Relaxed structures: Sr2PtI

Films of Sr2PtI were cut with (001), (010) or (100) faces. Each has the bulk's composition, and bare surfaces. Indices refer to the conventional cell of the ordered crystal (P21/m). The in-plane lattice was held at the bulk's, and all atoms relaxed.

The (001) surface of Sr2PtI (P21/m), 9.0 Å film, relaxed in r2SCAN:
8
Lattice="6.3514 0 0 0 4.5324 0 0 0 20.8008" pbc="T T F"
I 3.899 3.399 6.52
Sr 0.729 3.399 8.035
Sr 3.797 1.133 9.132
Pt 0.646 1.133 10.008
Pt 2.352 3.399 10.792
Sr 5.552 3.399 11.669
Sr 2.269 1.133 12.766
I 5.45 1.133 14.281

The (001) surface of Sr2PtI (P21/m), 9.0 Å film, relaxed in PBEsol:
8
Lattice="6.2484 0 0 0 4.4703 0 0 0 20.8008" pbc="T T F"
I 3.835 3.353 6.549
Sr 0.72 3.353 8.049
Sr 3.751 1.118 9.137
Pt 0.652 1.118 10.025
Pt 2.297 3.353 10.775
Sr 5.447 3.353 11.663
Sr 2.229 1.118 12.752
I 5.363 1.118 14.252

The (010) surface of Sr2PtI (P21/m), 8.9 Å film, relaxed in r2SCAN:
16
Lattice="9.303 -0.0028 0 -1.1418 6.2479 0 0 0 19.7044" pbc="T T F"
I 3.654 1.332 6.322
Sr 7.203 5.229 6.426
Sr 1.699 4.14 6.562
Pt 8.557 2.188 6.754
I 4.426 4.771 8.602
Sr 6.452 1.922 8.687
Pt -0.337 4.081 8.723
Sr 1.094 1.041 8.788
Sr 7.067 5.204 10.917
Pt 8.498 2.165 10.981
Sr 1.709 4.323 11.017
I 3.735 1.474 11.103
Pt -0.396 4.057 12.95
Sr 6.462 2.105 13.142
Sr 0.958 1.016 13.278
I 4.507 4.913 13.383

The (010) surface of Sr2PtI (P21/m), 8.9 Å film, relaxed in PBEsol:
16
Lattice="9.1697 -0.0019 0 -1.1249 6.1464 0 0 0 19.7044" pbc="T T F"
I 3.626 1.302 6.367
Sr 7.097 5.131 6.475
Sr 1.674 4.064 6.596
Pt 8.455 2.131 6.781
I 4.325 4.678 8.617
Sr 6.347 1.881 8.692
Sr 1.11 1.014 8.805
Pt -0.347 3.994 8.756
Pt 8.392 2.151 10.949
Sr 6.934 5.13 10.899
Sr 1.698 4.263 11.013
I 3.72 1.466 11.087
Pt -0.41 4.013 12.924
Sr 6.371 2.08 13.108
Sr 0.948 1.013 13.229
I 4.419 4.842 13.338

The (100) surface of Sr2PtI (P21/m), 12.3 Å film, relaxed in r2SCAN:
16
Lattice="4.5324 0 0 0 9.303 0 0 0 23.1481" pbc="T T F"
I 1.133 3.638 6.411
Sr 3.399 0.811 6.499
Sr 3.399 6.415 7.217
Pt 1.133 8.452 7.743
Pt 3.399 8.931 9.402
Sr 1.133 1.681 9.63
I 3.399 4.392 10.048
Sr 1.133 7.08 10.52
Sr 3.399 9.246 12.628
I 1.133 2.631 13.1
Sr 3.399 5.342 13.518
Pt 1.133 7.395 13.746
Pt 3.399 7.874 15.405
Sr 1.133 0.608 15.931
Sr 1.133 6.212 16.649
I 3.399 3.385 16.737

The (100) surface of Sr2PtI (P21/m), 12.3 Å film, relaxed in PBEsol:
16
Lattice="4.4703 0 0 0 9.1697 0 0 0 23.1481" pbc="T T F"
I 1.118 3.592 6.515
Sr 3.353 0.811 6.562
Sr 3.353 6.306 7.283
Pt 1.118 8.334 7.794
Pt 3.353 8.78 9.423
Sr 1.118 1.661 9.656
I 3.353 4.3 10.073
Sr 1.118 6.957 10.547
Sr 3.353 9.136 12.601
I 1.118 2.622 13.075
Sr 3.353 5.262 13.492
Pt 1.118 7.313 13.726
Pt 3.353 7.758 15.354
Sr 1.118 0.616 15.865
I 3.353 3.331 16.633
Sr 1.118 6.111 16.586
